Relaxed structures from a DFT study of PdF3 (R-3c)

They can include metastable forms and reference structures, such as a clean host or a free molecule. Learned potentials proposed many of the starting structures, and made any amorphous part.

A crystal (PdF3), relaxed in rev-vdW-DF2:
{"group": "R-3c", "cell": {"a": 5.041, "c": 14.295}, "sites": [["F", "18e", 0, 0.3511, 0.75], ["Pd", "6b", 0, 0, 0]]}
